Relaxed structures: Im-3m Cr(100) on F-43m AlP(110)

12 cells of Cr(100) on 5 of AlP(110), with [01-3] along [1-11]; the film is strained by +3.5% and −2.4% in the plane and −0.6% along its normal. The learned potential PET-MAD placed the film on the substrate, for up to three pairs of terminations. DFT then relaxed up to 6 Å on each side of the interface, with the rest of the substrate held and the rest of the film rigid, and the same atoms of each slab alone.

The strained slab of Im-3m Cr(100) alone (Cr96), relaxed in r2SCAN+rVV10:
96
Lattice="-7.7267 5.4636 0 -3.8633 -10.9272 0 0 0 24" pbc="T T F"
Cr -3.18 -8.419 6.838
Cr -6.078 -7.509 6.838
Cr -8.975 -6.598 6.838
Cr -2.215 -5.688 6.838
Cr -5.112 -4.777 6.838
Cr -8.01 -3.866 6.838
Cr -1.249 -2.956 6.838
Cr -4.146 -2.045 6.838
Cr -7.044 -1.135 6.838
Cr -0.283 -0.224 6.838
Cr -3.18 0.687 6.838
Cr -6.078 1.597 6.838
Cr -5.112 -9.33 8.303
Cr -4.146 -6.598 8.303
Cr -7.044 -5.688 8.303
Cr -9.941 -4.777 8.303
Cr -3.18 -3.866 8.303
Cr -6.078 -2.956 8.303
Cr -8.975 -2.045 8.303
Cr -2.214 -1.135 8.303
Cr -5.112 -0.224 8.303
Cr -8.009 0.687 8.303
Cr -4.146 2.508 8.303
Cr -7.044 3.418 8.303
Cr -3.18 -8.419 9.791
Cr -6.078 -7.509 9.791
Cr -8.975 -6.598 9.791
Cr -2.214 -5.688 9.791
Cr -5.112 -4.777 9.791
Cr -8.009 -3.866 9.791
Cr -1.248 -2.956 9.791
Cr -4.146 -2.045 9.791
Cr -7.044 -1.135 9.791
Cr -0.283 -0.224 9.791
Cr -3.18 0.687 9.791
Cr -6.078 1.597 9.791
Cr -5.112 -9.33 11.262
Cr -4.146 -6.598 11.262
Cr -7.044 -5.688 11.262
Cr -9.941 -4.777 11.262
Cr -3.18 -3.866 11.262
Cr -6.078 -2.956 11.262
Cr -8.975 -2.045 11.262
Cr -2.214 -1.135 11.262
Cr -5.112 -0.224 11.262
Cr -8.009 0.687 11.262
Cr -4.146 2.508 11.262
Cr -7.044 3.418 11.262
Cr -3.18 -8.419 12.733
Cr -6.078 -7.509 12.733
Cr -8.975 -6.598 12.733
Cr -2.214 -5.688 12.733
Cr -5.112 -4.777 12.733
Cr -8.009 -3.866 12.733
Cr -1.248 -2.956 12.733
Cr -4.146 -2.045 12.733
Cr -7.044 -1.135 12.733
Cr -0.283 -0.224 12.733
Cr -3.18 0.687 12.733
Cr -6.078 1.597 12.733
Cr -5.112 -9.33 14.2
Cr -4.146 -6.598 14.2
Cr -7.044 -5.688 14.2
Cr -9.941 -4.777 14.2
Cr -3.18 -3.866 14.2
Cr -6.078 -2.956 14.2
Cr -8.975 -2.045 14.2
Cr -2.214 -1.135 14.2
Cr -5.112 -0.224 14.2
Cr -8.009 0.687 14.2
Cr -4.146 2.508 14.2
Cr -7.044 3.418 14.2
Cr -3.18 -8.419 15.666
Cr -6.078 -7.509 15.666
Cr -8.975 -6.598 15.666
Cr -2.214 -5.688 15.666
Cr -5.112 -4.777 15.666
Cr -8.009 -3.866 15.666
Cr -1.248 -2.956 15.666
Cr -4.146 -2.045 15.666
Cr -7.044 -1.135 15.666
Cr -0.283 -0.224 15.666
Cr -3.18 0.687 15.666
Cr -6.078 1.597 15.666
Cr -5.112 -9.33 17.133
Cr -4.146 -6.598 17.133
Cr -7.044 -5.688 17.133
Cr -9.941 -4.777 17.133
Cr -3.18 -3.866 17.133
Cr -6.078 -2.956 17.133
Cr -8.975 -2.045 17.133
Cr -2.214 -1.135 17.133
Cr -5.112 -0.224 17.133
Cr -8.009 0.687 17.133
Cr -4.146 2.508 17.133
Cr -7.044 3.418 17.133
